Relaxed structures: I4/mmm Sr2TiO4(001) on F-43m AlP(100)

2 cells of Sr2TiO4(001) on 2 of AlP(100), with [110] along [001]; the film is strained by −0.5% and −0.5% in the plane and +0.5% along its normal. The learned potential PET-MAD placed the film on the substrate, for up to three pairs of terminations. DFT then relaxed up to 6 Å on each side of the interface, with the rest of the substrate held and the rest of the film rigid, and the same atoms of each slab alone.

The interface (14 Al, 24 O, 14 P, 12 Sr and 6 Ti atoms), relaxed in r2SCAN+rVV10:
70
Lattice="3.8633 3.8633 0 -3.8633 3.8633 0 0 0 50.4" pbc="T T F"
P -1.929 3.616 7.308
P 1.932 4.116 7.308
Al -1.928 5.798 7.336
Al -3.862 3.863 8.716
Al 0 3.86 8.718
P 0.017 1.929 10.109
P -0.017 5.794 10.106
Al -1.929 5.796 11.483
Al 1.932 5.794 11.459
P -1.932 3.863 12.835
P 1.932 3.863 12.835
Al 0 0 14.201
Al 0 3.863 14.201
P 0 1.932 15.567
P 0 5.795 15.567
Al -1.932 1.932 16.933
Al 1.932 1.932 16.933
P -1.932 3.863 18.299
P 1.932 3.863 18.299
Al 0 3.87 19.665
Al 0 7.715 19.669
P 0.001 1.932 21.016
P 0.001 5.789 21.051
Al -1.907 1.941 22.403
Al 1.91 1.94 22.403
P -2.119 3.864 23.808
P 2.124 3.863 23.807
Al 0.003 4.063 24.554
O 0.003 4.254 26.314
Sr -1.939 2.271 26.586
Sr 1.948 2.272 26.587
O 0.004 0.502 26.654
O 0.008 6.163 28.446
Ti 0.005 0.383 28.451
O 0 2.36 28.53
O 1.908 4.247 28.504
O -1.9 4.255 28.505
Ti 0.004 4.241 28.623
Sr -1.931 2.321 30.343
Sr 1.94 2.321 30.344
O 0.004 0.391 30.534
O 0.005 4.291 30.514
O -1.927 2.329 32.826
O 1.936 2.329 32.826
Sr 0.004 0.397 32.98
Sr 0.004 4.261 32.98
Ti -1.927 2.329 34.823
O 0.004 2.329 34.824
Ti 1.936 2.329 34.823
O -1.928 4.261 34.823
O 1.936 4.261 34.823
O 0.004 6.192 34.824
Sr 0.004 0.397 36.666
Sr 0.004 4.261 36.666
O -1.927 2.329 36.82
O 1.936 2.329 36.82
O 0 0.398 39.142
O 0 4.261 39.142
Sr -1.927 2.332 39.293
Sr 1.937 2.332 39.293
O 0.001 2.33 41.146
O -1.931 4.261 41.147
O 1.933 4.261 41.147
O 0.001 6.193 41.146
Ti 0.004 0.4 41.159
Ti 0.004 4.264 41.159
Sr -1.924 2.335 42.946
Sr 1.939 2.335 42.946
O -0.002 0.396 43.106
O -0.002 4.259 43.106

The strained slab of I4/mmm Sr2TiO4(001) alone (24 O, 12 Sr and 6 Ti atoms), relaxed in r2SCAN+rVV10:
42
Lattice="3.8633 3.8633 0 -3.8633 3.8633 0 0 0 30.24" pbc="T T F"
O 0.01 0.389 6.844
O 0.01 4.252 6.844
Sr -1.922 2.322 7.009
Sr 1.941 2.322 7.009
Ti 0.009 0.389 8.794
O 0.01 2.32 8.804
O -1.922 4.252 8.804
Ti 0.009 4.253 8.794
O 1.941 4.252 8.804
O 0.01 6.184 8.804
Sr -1.922 2.32 10.66
Sr 1.941 2.32 10.66
O 0.01 0.389 10.806
O 0.01 4.252 10.806
O -1.921 2.32 13.122
O 1.942 2.32 13.122
Sr 0.011 0.388 13.277
Sr 0.011 4.251 13.277
Ti -1.921 2.32 15.119
O 0.011 2.319 15.12
Ti 1.942 2.319 15.119
O -1.921 4.251 15.119
O 1.942 4.251 15.119
O 0.011 6.182 15.12
Sr 0.011 0.388 16.962
Sr 0.011 4.251 16.962
O -1.921 2.32 17.117
O 1.942 2.32 17.117
O 0.006 0.388 19.439
O 0.006 4.252 19.439
Sr -1.92 2.322 19.589
Sr 1.943 2.322 19.589
O 0.007 2.32 21.442
O -1.924 4.252 21.443
O 1.939 4.252 21.443
O 0.007 6.184 21.442
Ti 0.01 0.391 21.456
Ti 0.01 4.254 21.456
Sr -1.918 2.325 23.242
Sr 1.946 2.325 23.242
O 0.005 0.387 23.402
O 0.005 4.25 23.402

The interface (14 Al, 24 O, 14 P, 12 Sr and 6 Ti atoms), relaxed in r2SCAN+rVV10:
70
Lattice="3.8633 3.8633 0 -3.8633 3.8633 0 0 0 51.84" pbc="T T F"
P -1.93 3.85 6.595
Al -3.37 3.862 8.286
Al -0.495 3.865 8.291
P 0.002 1.931 9.559
P -0.004 5.797 9.561
Al 1.932 1.963 10.942
Al 1.933 5.763 10.937
P -1.931 3.861 12.278
P 1.931 3.864 12.317
Al 0 0 13.659
Al 0 3.863 13.659
P 0 1.932 15.025
P 0 5.795 15.025
Al -1.932 1.932 16.39
Al 1.932 1.932 16.39
P -1.932 3.863 17.756
P 1.932 3.863 17.756
Al 0 0 19.122
Al 0 3.863 19.122
P 0 1.929 20.499
P 0 5.795 20.483
Al -1.916 5.79 21.859
Al 1.917 5.79 21.859
P -1.923 3.857 23.239
P 1.925 3.857 23.239
Al 0.001 0.468 24.492
Al 0.001 3.345 24.515
P 0 1.883 26.203
O 0.001 0.084 28.703
O 0.001 4.095 28.704
Sr -1.951 2.095 28.821
Sr 1.954 2.094 28.82
Ti 0.001 0.162 30.649
O 0.012 2.092 30.609
Ti 0.002 4.026 30.636
O -1.931 4.015 30.656
O 1.934 4.035 30.656
O -0.008 5.958 30.69
Sr -1.925 2.093 32.501
Sr 1.927 2.093 32.5
O 0.001 0.182 32.657
O 0.002 4.003 32.657
O -1.93 2.092 34.966
O 1.933 2.092 34.966
Sr 0.001 0.16 35.12
Sr 0.001 4.024 35.12
Ti -1.93 2.092 36.963
O 0.001 2.092 36.964
Ti 1.933 2.092 36.963
O -1.931 4.024 36.963
O 1.933 4.024 36.963
O 0.001 5.955 36.964
Sr 0.001 0.16 38.806
Sr 0.001 4.024 38.806
O -1.93 2.092 38.96
O 1.933 2.092 38.96
O -0.003 0.161 41.282
O -0.003 4.024 41.282
Sr -1.93 2.095 41.433
Sr 1.933 2.095 41.433
Ti 0.001 0.163 43.299
O -0.002 2.093 43.286
O -1.934 4.024 43.287
Ti 0 4.027 43.299
O 1.929 4.024 43.287
O -0.002 5.956 43.286
Sr -1.927 2.098 45.086
Sr 1.936 2.098 45.086
O -0.005 0.159 45.245
O -0.005 4.022 45.245
